Relaxed structures: P3121 GeO2(10-11) on Fm-3m BaS(100)

3 cells of GeO2(10-11) on 5 of BaS(100), with [1-10-1] along [01-3]; the film is strained by +0.9% and −3.4% in the plane and +0.9% along its normal. The learned potential PET-MAD placed the film on the substrate, for up to three pairs of terminations. DFT then relaxed up to 6 Å on each side of the interface, with the rest of the substrate held and the rest of the film rigid, and the same atoms of each slab alone.

The interface (30 Ba, 54 Ge, 108 O and 30 S atoms), relaxed in r2SCAN+rVV10:
222
Lattice="4.517 9.034 0 -9.034 4.517 0 0 0 51.2" pbc="T T F"
Ba -2.255 2.259 6.691
S -9.032 4.519 6.697
S -4.515 4.519 6.697
S 0.002 4.519 6.697
Ba -6.772 6.776 6.691
Ba -2.255 6.776 6.691
Ba 2.262 6.776 6.691
S -4.515 9.036 6.697
S 0.002 9.036 6.697
Ba -2.255 11.293 6.691
S -2.257 2.264 9.822
Ba -9.03 4.521 9.831
Ba -4.513 4.521 9.831
Ba 0.004 4.521 9.831
S -6.774 6.781 9.822
S -2.257 6.781 9.822
S 2.26 6.781 9.822
Ba -4.513 9.038 9.831
Ba 0.004 9.038 9.831
S -2.257 11.298 9.822
S 0 0 13.039
Ba -2.259 2.259 13.039
S -4.517 4.517 13.039
S 0 4.517 13.039
Ba -6.775 6.776 13.039
Ba -2.259 6.776 13.039
Ba 2.259 6.776 13.039
S -4.517 9.034 13.039
S 0 9.034 13.039
Ba -2.258 11.293 13.039
Ba 0 0 16.233
S -2.259 2.259 16.233
Ba -4.517 4.517 16.233
Ba 0 4.517 16.233
S -6.775 6.776 16.233
S -2.259 6.776 16.233
S 2.259 6.776 16.233
Ba -4.517 9.034 16.233
Ba 0 9.034 16.233
S -2.258 11.293 16.233
S -8.964 4.485 19.313
Ba -2.319 2.281 19.351
S -0.041 4.516 19.421
Ba -6.821 6.809 19.401
Ba -2.22 6.791 19.435
Ba 2.213 6.752 19.366
S -0.042 9.033 19.408
S -4.473 8.977 19.546
Ba -2.214 11.252 19.456
S -4.584 4.612 19.649
S -2.098 2.284 22.237
S 2.185 6.535 22.302
Ba 4.407 8.841 22.422
Ba -0.198 4.524 22.895
Ba -4.826 8.972 22.997
Ba -4.312 4.455 23.213
Ba 0.796 9.064 23.24
S -2.213 11.196 23.162
S -7.221 6.583 23.279
S -1.744 7.159 23.412
O -2.322 4.334 24.647
O 3.349 8.873 24.601
O -3.762 9.028 25.102
Ge 1.095 2.338 25.378
Ge -2.278 11.414 25.35
O -3.348 1.735 25.461
O -4.717 6.302 25.522
Ge -1.002 6.966 25.489
O -5.571 3.724 25.558
O 2.798 6.306 25.555
Ge -2.202 3.086 25.793
O 0.021 5.551 25.785
O 0.256 8.225 25.791
O -6.991 8.289 25.757
O -0.551 2.505 25.902
Ge 3.643 7.812 25.889
Ge -3.829 7.732 26.176
O -3.709 11.889 26.194
Ge 1.665 5.34 26.421
O -7.401 5.594 26.442
O -1.538 10.195 26.362
Ge -5.702 5.206 26.494
Ge 0.15 9.825 26.546
O -2.26 7.068 26.688
O -2.796 3.657 27.347
O 3.054 8.423 27.429
O -4.654 8.184 27.647
O -5.182 5.317 28.139
O 1.92 5.512 28.14
O 0.65 9.973 28.191
O 1.197 2.941 28.907
O -0.383 7.482 28.925
O -1.85 11.98 28.93
Ge -2.367 3.615 29.028
Ge 3.62 8.203 29.057
Ge -3.961 8.169 29.241
O -1.162 4.838 29.392
O -4.635 11.196 29.411
O -1.558 2.134 29.456
Ge -5.391 4.27 29.514
Ge 2.072 4.357 29.45
O -8.643 4.797 29.486
Ge 0.594 8.813 29.497
O -2.678 9.337 29.476
O -3.177 6.672 29.652
Ge 0.131 1.957 29.871
Ge -1.451 6.484 29.881
Ge -2.952 11.013 29.87
O -3.809 3.715 30.015
O 2.172 8.292 30.036
O -5.421 8.408 30.158
O -6.149 5.159 30.827
O 1.379 5.159 30.827
O -0.126 9.676 30.827
O 0.419 2.36 31.547
O -1.086 6.877 31.547
O -2.592 11.394 31.547
O -2.061 4.42 32.348
O -3.567 8.937 32.348
O 3.962 8.937 32.348
Ge -5.614 5.13 32.494
Ge 1.914 5.13 32.494
Ge 0.409 9.647 32.494
O -2.863 1.8 32.81
O -4.369 6.317 32.81
O -5.874 10.834 32.81
Ge 0.392 1.264 32.901
Ge -1.114 5.781 32.901
Ge -2.619 10.298 32.901
O -4.843 3.641 32.961
O -6.349 8.158 32.961
O 1.179 8.158 32.961
Ge -3.142 3.445 33.303
Ge -4.647 7.962 33.303
Ge 2.881 7.962 33.303
O -7.058 5.288 33.457
O 0.471 5.288 33.457
O -1.035 9.805 33.457
O -0.329 2.08 34.262
O -1.834 6.597 34.262
O -3.34 11.114 34.262
O -2.794 3.798 34.981
O -4.3 8.315 34.981
O 3.229 8.315 34.981
O -5.275 5.859 35.782
O 2.254 5.859 35.782
O 0.748 10.376 35.782
Ge 0.206 2.051 35.928
Ge -1.299 6.568 35.928
Ge -2.805 11.085 35.928
O -6.077 3.238 36.245
O 1.452 3.238 36.245
O -0.054 7.755 36.245
Ge -2.822 2.703 36.335
Ge -4.327 7.22 36.335
Ge 3.201 7.22 36.335
O -8.057 5.079 36.396
O -0.528 5.079 36.396
O -2.034 9.596 36.396
Ge -6.355 4.883 36.738
Ge 1.173 4.883 36.738
Ge -0.332 9.4 36.738
O -1.237 2.209 36.892
O -2.743 6.726 36.892
O -4.248 11.243 36.892
O -3.542 3.518 37.696
O -5.048 8.036 37.696
O 2.48 8.036 37.696
O -6.008 5.236 38.416
O 1.521 5.236 38.416
O 0.015 9.753 38.416
O 0.546 2.78 39.217
O -0.96 7.297 39.217
O -2.466 11.814 39.217
Ge -2.977 3.526 39.334
Ge -4.483 8.043 39.334
Ge 3.046 8.043 39.334
O -0.285 0.235 39.583
O -1.791 4.753 39.583
O -3.296 9.27 39.583
Ge -6.155 4.186 39.783
Ge 1.373 4.186 39.783
Ge -0.132 8.703 39.783
O -2.257 2.053 39.892
O -3.762 6.57 39.892
O -5.268 11.087 39.892
Ge -0.529 1.835 40.243
Ge -2.035 6.352 40.243
Ge -3.541 10.869 40.243
O -4.465 3.706 40.414
O -5.971 8.223 40.414
O 1.558 8.223 40.414
O -6.953 5.082 41.01
O 0.575 5.082 41.01
O -0.931 9.599 41.01
O -0.099 2.327 41.835
O -1.604 6.844 41.835
O -3.11 11.361 41.835
O -2.614 4.472 42.331
O -4.12 8.989 42.331
O 3.408 8.989 42.331
Ge -4.021 3.53 42.378
Ge -5.526 8.047 42.378
Ge 2.002 8.047 42.378
O -5.238 6.38 42.632
O 2.291 6.38 42.632
O 0.785 10.897 42.632
Ge -6.53 5.184 42.728
Ge 0.998 5.184 42.728
Ge -0.508 9.701 42.728
O -5.537 3.807 43.15
O -7.042 8.324 43.15
O 0.486 8.324 43.15
Ge -0.474 1.366 43.331
Ge -1.98 5.883 43.331
Ge -3.486 10.4 43.331
O -7.867 5.329 43.766
O -0.339 5.329 43.766
O -1.844 9.846 43.766
O -1.448 2.027 44.483
O -2.954 6.544 44.483
O -4.46 11.061 44.483

The strained slab of P3121 GeO2(10-11) alone (54 Ge and 108 O atoms), relaxed in r2SCAN+rVV10:
162
Lattice="4.517 9.034 0 -9.034 4.517 0 0 0 33.6" pbc="T T F"
O -3.638 11.783 7.045
O -0.585 2.929 7.152
O -4.214 9.214 7.439
O -2.968 1.541 7.636
O 2.609 6.089 7.671
O -4.597 6.291 7.742
O -1.239 9.999 7.687
O -7.339 5.384 7.944
Ge -2.253 11.391 8.066
Ge 0.707 2.255 8.207
O -5.459 3.524 8.246
Ge -4.75 10.952 8.2
Ge -1.816 2.59 8.385
Ge -3.968 7.816 8.368
O -7.126 8.005 8.403
O 0.523 8.066 8.462
Ge 0.271 9.797 8.492
Ge -5.699 5.227 8.562
Ge 1.659 5.168 8.768
O -0.097 5.454 8.773
O -2.341 7.269 8.89
Ge -0.684 7.038 9.137
O 3.573 7.846 9.261
O -0.554 1.851 9.412
O -2.661 3.716 9.438
O -3.313 10.823 9.379
O -4.717 8.197 9.909
O 0.345 10.161 10.24
O -5.545 5.499 10.289
O 2.155 5.471 10.424
O -0.504 7.513 11.001
Ge 3.69 8.067 10.958
O 1.133 2.943 11.154
Ge -2.386 3.667 11.181
O -1.84 11.978 11.154
O -1.168 4.902 11.516
Ge -3.991 8.201 11.474
Ge 0.559 9.014 11.536
Ge -5.483 4.368 11.61
O -8.745 4.785 11.582
Ge 2.104 4.284 11.704
O -3.229 6.665 11.822
O 2.116 8.332 11.762
O -2.674 9.309 11.763
O -4.704 11.2 11.837
O -1.705 2.221 11.86
Ge 0.025 1.921 12.049
Ge -2.982 11.019 12.047
O -3.863 3.876 12.053
Ge -1.541 6.477 12.115
O -5.42 8.313 12.452
O -6.154 5.159 13.005
O 1.375 5.159 13.005
O -0.131 9.676 13.005
O 0.415 2.359 13.725
O -1.091 6.876 13.725
O -2.596 11.393 13.725
O -2.066 4.42 14.526
O -3.571 8.937 14.526
O 3.957 8.937 14.526
Ge -5.619 5.129 14.672
Ge 1.91 5.129 14.672
Ge 0.404 9.646 14.672
O -2.867 1.799 14.989
O -4.373 6.316 14.989
O 3.155 6.316 14.989
Ge 0.387 1.264 15.079
O -4.848 3.641 15.139
Ge -1.118 5.781 15.079
O -6.353 8.158 15.139
O 1.175 8.158 15.139
Ge -2.624 10.298 15.079
Ge -3.146 3.444 15.481
Ge -4.652 7.961 15.481
Ge 2.877 7.961 15.481
O -7.062 5.287 15.636
O 0.466 5.287 15.636
O -1.039 9.804 15.636
O -0.333 2.08 16.44
O -1.839 6.597 16.44
O -3.344 11.114 16.44
O -2.799 3.798 17.16
O -4.304 8.315 17.16
O 3.224 8.315 17.16
O -5.279 5.858 17.961
O 2.249 5.858 17.961
O 0.743 10.375 17.961
Ge 0.202 2.051 18.107
Ge -1.304 6.568 18.107
Ge -2.81 11.085 18.107
O -6.081 3.237 18.424
O 1.447 3.237 18.424
O -0.058 7.754 18.424
Ge -2.826 2.702 18.514
Ge -4.332 7.219 18.514
Ge 3.197 7.219 18.514
O -8.061 5.079 18.574
O -0.533 5.079 18.574
O -2.038 9.596 18.574
Ge -6.359 4.882 18.916
Ge 1.169 4.882 18.916
Ge -0.337 9.399 18.916
O -1.242 2.209 19.07
O -2.747 6.726 19.07
O -4.253 11.243 19.07
O -3.547 3.518 19.875
O -5.052 8.035 19.875
O 2.476 8.035 19.875
O -6.012 5.236 20.594
O 1.516 5.236 20.594
O 0.011 9.753 20.594
O 0.541 2.779 21.395
O -0.964 7.296 21.395
O -2.47 11.813 21.395
Ge -2.982 3.525 21.512
Ge -4.487 8.042 21.512
Ge 3.041 8.042 21.512
O -0.289 0.235 21.761
O -1.795 4.752 21.761
O -3.301 9.269 21.761
Ge -6.159 4.185 21.962
Ge 1.369 4.185 21.962
Ge -0.137 8.702 21.962
O -2.261 2.053 22.07
O -3.767 6.57 22.07
O -5.273 11.086 22.07
Ge -0.534 1.835 22.422
Ge -2.04 6.352 22.422
Ge -3.545 10.869 22.422
O -4.47 3.706 22.592
O -5.975 8.223 22.592
O 1.553 8.223 22.592
O -6.958 5.082 23.188
O 0.57 5.082 23.188
O -0.935 9.599 23.188
O -0.103 2.326 24.013
O -1.609 6.843 24.013
O -3.115 11.361 24.013
O -2.619 4.471 24.509
O -4.125 8.988 24.509
O 3.404 8.988 24.509
Ge -4.025 3.53 24.556
Ge -5.531 8.047 24.556
Ge 1.998 8.047 24.556
O -5.242 6.38 24.811
O 2.286 6.38 24.811
O 0.78 10.897 24.811
Ge -6.535 5.184 24.907
Ge 0.993 5.184 24.907
Ge -0.512 9.701 24.907
O -5.541 3.806 25.329
O -7.047 8.323 25.329
O 0.482 8.323 25.329
Ge -0.479 1.366 25.51
Ge -1.985 5.883 25.51
Ge -3.49 10.4 25.51
O -7.872 5.328 25.944
O -0.343 5.328 25.944
O -1.849 9.845 25.944
O -1.453 2.026 26.661
O -2.959 6.543 26.661
O -4.464 11.06 26.661
